Relaxed structures: P41212 SiO2(101) on R-3 ZnPtF6(01-12)

2 cells of SiO2(101) on 3 of ZnPtF6(01-12), with [010] along [2-1-10]; the film is strained by −1.4% and −4.5% in the plane and −1.1% along its normal. The learned potential PET-MAD placed the film on the substrate, for up to three pairs of terminations. DFT then relaxed up to 6 Å on each side of the interface, with the rest of the substrate held and the rest of the film rigid, and the same atoms of each slab alone.

The strained slab of P41212 SiO2(101) alone (80 O and 40 Si atoms), relaxed in r2SCAN+rVV10:
120
Lattice="4.8846 0 0 0 16.1557 0 0 0 32" pbc="T T F"
O 0.508 10.162 6.759
O 2.076 1.161 7.486
O 0.599 12.827 7.7
O 1.09 4.079 7.751
Si 0.932 11.183 7.83
O 4.858 6.562 8.046
O 3.856 14.903 8.034
Si 1.747 2.606 8.22
O 2.539 11.186 8.274
Si 2.719 16.011 8.399
Si 3.55 7.304 8.514
O 3.259 3.116 8.558
O 2.4 6.248 8.629
Si 0.994 5.422 8.656
Si 0.265 14.058 8.657
O 1.417 15.197 8.786
O 3.358 8.732 9.044
Si 3.492 10.438 9.287
O 0.151 10.8 9.281
O 0.72 2.256 9.458
O 3.435 0.688 9.612
Si 4.003 2.197 9.679
O 0.586 5.189 10.21
O 0.213 13.487 10.21
O 2.942 10.667 10.788
O 3.321 2.814 11.001
Si 0.73 5.801 11.736
O 0.308 7.356 11.662
Si 0.699 13.902 11.702
O 0.387 15.481 11.71
O 2.267 5.675 12.194
O 2.267 13.753 12.194
O 0.994 1.742 12.315
Si 2.547 2.159 12.265
O 0.994 9.819 12.315
Si 2.547 10.237 12.265
O 3.437 0.893 12.712
O 3.437 8.97 12.712
Si 0.105 0.475 12.763
O 4.71 5.036 12.834
Si 0.105 8.553 12.763
O 4.71 13.114 12.834
O 2.775 3.338 13.331
Si 3.169 4.894 13.279
O 2.775 11.416 13.331
Si 3.169 12.972 13.279
O 0.503 8.005 14.232
O 0.503 16.083 14.232
O 2.949 5.477 14.767
O 2.949 13.555 14.767
Si 0.727 0.511 15.72
O 0.335 2.068 15.667
Si 0.727 8.588 15.72
O 0.335 10.146 15.667
O 2.267 0.368 16.165
Si 2.547 4.93 16.236
O 2.267 8.446 16.165
Si 2.547 13.008 16.236
O 0.994 4.513 16.286
O 0.994 12.59 16.286
Si 0.105 3.246 16.734
O 3.437 3.664 16.683
Si 0.105 11.324 16.734
O 3.437 11.742 16.683
O 4.71 7.807 16.805
O 4.71 15.884 16.805
Si 3.169 7.666 17.25
Si 3.169 15.743 17.25
O 2.775 6.109 17.302
O 2.775 14.187 17.302
O 0.503 2.699 18.203
O 0.503 10.777 18.203
O 2.949 0.17 18.738
O 2.949 8.248 18.738
O 0.335 4.839 19.638
O 0.335 12.917 19.638
Si 0.727 3.282 19.691
Si 0.727 11.36 19.691
O 2.267 3.139 20.136
O 2.267 11.217 20.136
Si 2.547 7.701 20.207
Si 2.547 15.779 20.207
O 0.994 7.284 20.257
O 0.994 15.361 20.257
Si 0.105 6.017 20.705
O 3.437 6.435 20.654
Si 0.105 14.095 20.705
O 3.437 14.513 20.654
O 4.71 2.5 20.776
O 4.71 10.578 20.776
O 2.802 0.795 21.265
Si 3.15 2.372 21.279
O 2.802 8.873 21.265
Si 3.15 10.449 21.279
O 0.799 5.437 22.025
O 0.799 13.514 22.025
O 2.773 2.87 22.812
O 2.773 10.948 22.812
Si 1.462 5.951 23.38
Si 1.462 14.029 23.38
O 3.06 5.86 23.545
O 1.096 7.534 23.495
O 3.06 13.938 23.545
O 1.096 15.612 23.495
O 4.17 1.411 24.387
Si 2.923 2.459 24.403
O 4.17 9.489 24.387
Si 2.923 10.537 24.403
O 0.696 5.033 24.467
O 0.696 13.111 24.467
Si 0.459 0.362 24.677
Si 0.459 8.44 24.677
Si 4.045 5.464 24.781
Si 4.045 13.542 24.781
O 1.687 1.478 25.028
O 1.687 9.556 25.028
O 3.33 3.925 25.167
O 3.33 12.002 25.167
O 4.415 7.067 25.409
O 4.415 15.145 25.409
